Relaxed surfaces of Ni7Ge4 (Imm2)

Miller indices refer to the conventional cell with roughly a = 4.0 Å, b = 10.0 Å, c = 6.8 Å. A slab's termination, or an adsorbate's site, needn't be the most stable one. Unless it was free, the lattice is the bulk crystal's, which may come from another functional.

A (152) slab (28 Ge and 49 Ni atoms), relaxed in r2SCAN with the first 29 atoms held:
77
Lattice="8.4122 0 0 2.7044 10.0018 0 0 0 24.9153" pbc="T T F"
Ge 1.256 2.723 10.517
Ni 8.003 4.69 10.501
Ni 2.111 4.791 10.844
Ni 3.835 2.76 10.851
Ni 8.005 0.888 11.245
Ge 6.407 2.773 11.235
Ge 3.952 8.888 11.329
Ni 2.201 0.928 11.525
Ni 6.515 8.968 11.63
Ni 8.174 6.963 11.711
Ge 9.004 9.163 11.888
Ge 3.981 5.042 12.091
Ni 2.316 7.009 12.075
Ni 6.56 5.08 12.425
Ni 4.837 7.11 12.418
Ni 2.318 3.208 12.819
Ge 9.132 5.093 12.809
Ge 3.973 1.206 12.902
Ni 4.927 3.248 13.099
Ni 6.536 1.285 13.204
Ni 10.9 9.282 13.285
Ge 0.613 1.48 13.461
Ni 5.042 9.329 13.649
Ge 6.707 7.362 13.664
Ni 9.286 7.399 13.999
Ni 7.562 9.43 13.991
Ni 5.044 5.527 14.393
Ge 3.445 7.412 14.382
Ge 6.699 3.526 14.476
Ni 2.678 9.904 7.185
Ge 0.99 1.951 7.336
Ge 6.917 8.117 7.401
Ni 5.194 9.748 7.583
Ni 4.844 0.299 7.806
Ni 9.413 8.205 7.79
Ge 3.598 7.979 8.008
Ge 6.755 4.245 8.129
Ni 5.307 6.301 8.162
Ni 7.758 6.265 8.432
Ni 2.92 2.227 8.519
Ni 1.193 4.112 8.542
Ge 3.642 4.449 8.667
Ge 6.866 0.416 8.836
Ni 5.366 2.446 8.964
Ni 7.796 2.483 9.208
Ni 1.11 0.489 9.352
Ge 9.764 6.46 9.439
Ge 3.681 0.415 9.736
Ni 8.019 8.572 9.737
Ni 10.566 8.598 9.968
Ni 3.793 6.639 10.074
Ni 5.44 4.676 10.198
Ge 6.305 6.87 10.307
Ni 7.732 5.552 14.644
Ni 9.313 3.607 14.791
Ni 2.465 1.507 14.939
Ge 3.356 3.795 15.026
Ni 5.097 1.71 15.148
Ge 9.353 9.7 15.415
Ni 7.738 1.76 15.478
Ni 3.461 9.69 15.47
Ni 7.751 7.744 15.927
Ni 5.277 7.987 15.886
Ni 10.31 7.827 16.224
Ge 6.636 9.876 16.231
Ni 5.207 3.942 16.444
Ge 9.285 5.832 16.378
Ni 3.66 6.095 16.416
Ni 7.733 3.988 16.711
Ge 6.232 5.983 16.665
Ni 2.255 4.15 17.005
Ni 3.638 2.109 17.052
Ge 1.019 2.224 17.154
Ni 2.043 0.218 17.419
Ni 7.882 0.332 17.417
Ge 6.106 2.01 17.456
Ge 3.595 8.269 17.642

A (114) slab (28 Ge and 49 Ni atoms), relaxed in r2SCAN with the first 29 atoms held:
77
Lattice="8.4122 0 0 3.1758 10.2217 0 0 0 24.5535" pbc="T T F"
Ge 3.789 3.679 10.371
Ge 7.149 4.301 10.411
Ni 1.299 3.992 10.453
Ni 5.684 2.343 10.796
Ni 2.347 1.634 10.93
Ni 8.239 1.989 10.892
Ge 4.217 0.386 11.176
Ni 6.796 0.063 11.269
Ge 4.131 9.925 11.404
Ni 8.455 8.295 11.61
Ni 2.651 8.022 11.68
Ge 9.476 6.021 11.911
Ni 6.986 6.334 11.993
Ge 4.424 6.643 11.95
Ni 2.959 4.685 12.336
Ni 5.513 4.331 12.432
Ni 8.034 3.976 12.47
Ge 1.492 2.728 12.715
Ni 4.071 2.405 12.809
Ge 6.642 2.045 12.944
Ni 2.554 0.415 13.149
Ni 5.162 0.142 13.219
Ge 6.75 8.364 13.451
Ni 4.261 8.676 13.533
Ge 10.11 8.985 13.49
Ni 8.646 7.027 13.876
Ni 5.308 6.318 14.01
Ni 2.788 6.673 13.972
Ge 7.178 5.07 14.255
Ge 7.663 9.641 7.083
Ni 8.423 1.192 7.329
Ge 3.845 9.063 7.287
Ni 2.424 0.326 7.353
Ni 9.958 9.494 7.573
Ni 2.618 7.028 7.806
Ni 5.945 8.003 7.765
Ge 4.643 5.872 7.899
Ni 8.49 7.532 7.995
Ge 9.422 5.386 8.366
Ni 7.015 5.691 8.366
Ge 6.427 1.489 8.537
Ni 8.153 3.437 8.505
Ge 1.666 2.101 8.686
Ni 5.532 3.707 8.68
Ni 4.01 1.614 8.991
Ni 8.404 0.023 9.359
Ni 8.258 9.562 9.389
Ge 10.164 8.259 9.599
Ni 5.759 9.775 9.614
Ni 4.234 7.898 9.675
Ge 6.856 7.6 9.897
Ni 2.738 5.947 10.101
Ni 5.313 5.688 10.152
Ni 9.711 4.761 14.303
Ge 3.839 4.44 14.53
Ni 8.192 2.745 14.599
Ni 2.337 2.504 14.774
Ge 0.868 0.498 14.967
Ni 6.874 0.666 15.007
Ge 4.198 1.078 15.046
Ni 5.923 9.295 15.303
Ni 8.469 9.005 15.517
Ni 10.887 8.327 15.709
Ni 7.007 7.07 15.924
Ge 4.562 7.327 16.035
Ni 5.611 5.037 16.054
Ge 9.387 6.594 16.076
Ni 4.114 3.037 16.411
Ni 8.216 4.568 16.387
Ge 6.449 2.939 16.662
Ni 8.464 1.744 16.819
Ni 2.605 1.114 16.855
Ge 1.761 3.382 16.913
Ni 5.234 0.867 17.093
Ni 4.244 9.503 17.053
Ge 10.387 9.951 17.292
Ge 6.873 9.222 17.441

A (031) slab (32 Ge and 56 Ni atoms), relaxed in r2SCAN with the first 30 atoms held:
88
Lattice="7.8192 0 0 1.9548 11.3487 0 0 0 25.9169" pbc="T T F"
Ni 3.91 0.005 11.353
Ni 7.819 0.005 11.353
Ni 3.91 2.606 11.462
Ni 7.819 2.606 11.462
Ni 3.91 5.145 11.54
Ni 7.819 5.145 11.54
Ge 1.955 4.162 12.112
Ge 5.864 4.162 12.112
Ni 1.955 6.759 12.218
Ni 5.864 6.759 12.218
Ge 1.955 9.224 12.394
Ge 5.864 9.224 12.394
Ni 3.91 10.843 12.958
Ni 7.819 10.843 12.958
Ni 1.955 2.15 13.152
Ni 5.864 2.15 13.152
Ge 3.91 1.095 13.576
Ge 7.819 1.095 13.576
Ni 3.91 3.666 13.754
Ni 7.819 3.666 13.754
Ge 3.91 6.431 13.759
Ge 7.819 6.431 13.759
Ni 1.955 5.246 14.337
Ni 5.864 5.246 14.337
Ni 1.955 7.847 14.447
Ni 5.864 7.847 14.447
Ni 1.955 10.386 14.524
Ni 5.864 10.386 14.524
Ge 3.91 9.403 15.096
Ge 7.819 9.403 15.096
Ni 7.822 0.641 7.14
Ni 3.916 3.117 7.378
Ni 7.815 3.193 7.364
Ge 1.961 1.889 7.544
Ge 5.862 1.884 7.544
Ni 5.847 4.389 7.933
Ge 1.958 7.105 7.904
Ge 5.864 7.072 7.915
Ni 1.975 4.357 7.971
Ge 1.957 9.839 8.032
Ni 7.832 5.942 8.279
Ni 3.899 5.959 8.346
Ni 3.958 8.522 8.485
Ni 7.774 8.511 8.484
Ni 3.781 11.164 8.687
Ni 7.953 11.159 8.685
Ge 5.866 10.197 8.873
Ni 3.915 1.347 9.186
Ni 7.819 1.547 9.303
Ge 3.92 3.906 9.488
Ge 7.812 3.95 9.495
Ni 5.873 5.622 9.987
Ni 1.944 5.669 9.982
Ni 1.954 8.52 10.122
Ni 5.864 8.251 10.173
Ge 3.844 7.218 10.549
Ge 7.883 7.216 10.541
Ge 1.957 1.145 10.716
Ge 5.864 1.144 10.718
Ni 3.972 9.761 10.797
Ni 7.755 9.763 10.793
Ni 1.951 0.658 15.194
Ni 5.867 0.661 15.194
Ge 1.961 3.115 15.369
Ge 5.859 3.119 15.372
Ni 3.91 4.691 15.928
Ni 7.819 4.689 15.928
Ni 3.937 7.325 16.018
Ni 7.792 7.323 16.016
Ni 1.954 8.864 16.596
Ge 1.956 6.377 16.787
Ni 5.866 8.897 16.834
Ge 3.909 0.311 16.877
Ge 5.863 6.399 16.884
Ge 7.82 0.384 17.078
Ni 3.899 10.458 17.231
Ni 7.83 10.462 17.23
Ni 1.988 1.764 17.403
Ni 5.834 1.766 17.405
Ni 1.948 4.204 17.493
Ni 5.871 4.208 17.497
Ge 7.819 3.136 17.972
Ge 3.91 3.171 17.994
Ni 3.889 5.878 18.045
Ni 7.839 5.889 18.044
Ge 3.826 8.322 18.297
Ge 7.902 8.326 18.295
Ni 1.955 9.778 18.695

A (231) slab (28 Ge and 49 Ni atoms), relaxed in r2SCAN with the first 30 atoms held:
77
Lattice="6.3399 0 0 0.2567 12.7718 0 0 0 25.5287" pbc="T T F"
Ge 0.707 9.976 10.676
Ni 4.851 11.363 10.734
Ge 2.73 12.629 10.831
Ni 4.168 6.764 11.14
Ni 1.881 8.124 11.246
Ge 5.595 0.851 11.478
Ni 3.386 2.175 11.576
Ge 1.098 3.728 11.578
Ni 5.103 9.047 11.896
Ni 2.902 10.435 11.955
Ni 0.766 11.81 11.998
Ge 4.351 4.475 12.311
Ni 2.155 5.863 12.37
Ge 6.374 7.129 12.466
Ni 1.472 1.263 12.775
Ni 5.525 2.624 12.881
Ge 3.157 8.123 13.114
Ni 0.947 9.446 13.211
Ge 4.999 10.999 13.214
Ni 2.408 3.546 13.531
Ni 0.206 4.935 13.591
Ni 4.411 6.31 13.633
Ge 1.913 11.747 13.947
Ni 5.799 0.363 14.005
Ge 3.679 1.628 14.101
Ni 5.373 8.535 14.41
Ni 3.086 9.895 14.517
Ge 0.461 2.622 14.749
Ni 4.592 3.946 14.846
Ge 2.304 5.499 14.849
Ge 5.81 8.281 7.513
Ni 6.463 12.629 7.455
Ge 1.802 10.961 7.706
Ni 3.782 9.636 7.755
Ni 2.948 5 8.076
Ni 0.444 6.278 8.056
Ge 4.373 11.857 8.078
Ge 0.088 1.983 8.304
Ni 2.18 0.425 8.421
Ni 6.065 10.319 8.544
Ni 3.976 7.244 8.617
Ni 1.697 8.67 8.697
Ge 2.994 2.724 8.77
Ni 0.917 4.076 9.139
Ge 5.096 5.22 9.162
Ni 4.417 0.951 9.412
Ge 1.979 6.406 9.702
Ni 0.58 12.309 9.697
Ni 6.059 7.806 9.967
Ge 3.794 9.173 10.002
Ni 1.251 1.81 10.338
Ni 5.348 3.144 10.368
Ni 3.123 4.457 10.416
Ni 6.361 10.857 15.053
Ni 4.069 12.137 15.075
Ni 1.761 0.779 15.352
Ge 5.548 6.306 15.582
Ni 3.261 7.551 15.567
Ni 2.553 3.05 15.859
Ge 1.193 8.946 15.912
Ni 0.544 4.514 16.141
Ni 4.309 1.446 16.479
Ni 2.111 11.283 16.467
Ge 4.086 9.909 16.63
Ge 6.361 12.666 16.69
Ni 3.126 5.118 17.026
Ni 1.292 6.817 16.99
Ni 5.454 8.101 17.019
Ni 0.478 2.165 17.097
Ge 4.852 3.535 17.359
Ni 6.264 10.4 17.378
Ni 4.299 11.977 17.566
Ge 2.301 0.684 17.713
Ni 5.464 5.757 17.866
Ge 3.504 7.195 18.02
Ni 2.696 2.937 18.172
Ge 1.159 4.647 18.438

A (130) slab (20 Ge and 35 Ni atoms), relaxed in r2SCAN with the first 19 atoms held:
55
Lattice="6.7978 0 0 -3.3989 7.6949 0 0 0 26.3158" pbc="T T F"
Ni 1.158 2.278 11.124
Ge -0.009 4.582 11.432
Ni 2.256 4.549 11.471
Ni 1.104 6.892 11.732
Ge 5.474 1.49 12.053
Ni 4.503 3.782 12.373
Ni -1.143 6.125 12.634
Ge 3.39 6.092 12.673
Ni 1.158 0.701 12.981
Ni -0.006 2.98 13.318
Ge 2.365 2.98 13.318
Ni 1.158 5.258 13.656
Ni 2.256 7.529 14.002
Ge -0.009 7.562 13.963
Ni 4.503 2.177 14.263
Ge -1.324 4.469 14.584
Ni -2.295 6.762 14.904
Ge -0.009 1.377 15.205
Ni 2.256 1.41 15.166
Ge 2.171 3.457 7.057
Ge 3.687 0.189 7.594
Ni 0.892 5.624 7.588
Ni 2.609 7.438 7.903
Ni 4.423 2.557 7.978
Ge -1.118 4.645 8.208
Ni 3.362 4.972 8.321
Ni -1.763 6.916 8.532
Ge -0.084 1.763 8.602
Ni 2.206 1.604 8.732
Ni 1.082 3.885 9.265
Ge 1.891 6.18 9.654
Ni 4.409 0.887 9.915
Ge 3.339 3.152 10.044
Ni -1.16 3.097 10.159
Ni -2.237 5.46 10.489
Ni -0.008 0.08 10.583
Ge 2.341 0.049 10.775
Ni 1.178 3.663 15.493
Ge 2.359 5.919 15.84
Ni 0.017 5.841 16.066
Ni 4.543 0.497 16.172
Ni -1.129 2.888 16.458
Ge 3.364 2.677 16.726
Ni 4.441 5.074 16.673
Ge -1.489 7.451 16.969
Ni 1.062 2.049 17.402
Ni 2.246 4.401 17.686
Ge 0.038 4.138 18.104
Ni 1.548 6.714 18.141
Ni 3.238 0.95 18.396
Ge 5.588 1.317 18.441
Ni 4.597 3.538 18.588
Ni -0.884 6.116 18.714
Ni 0.711 0.151 18.905
Ge 3.596 5.645 19.073
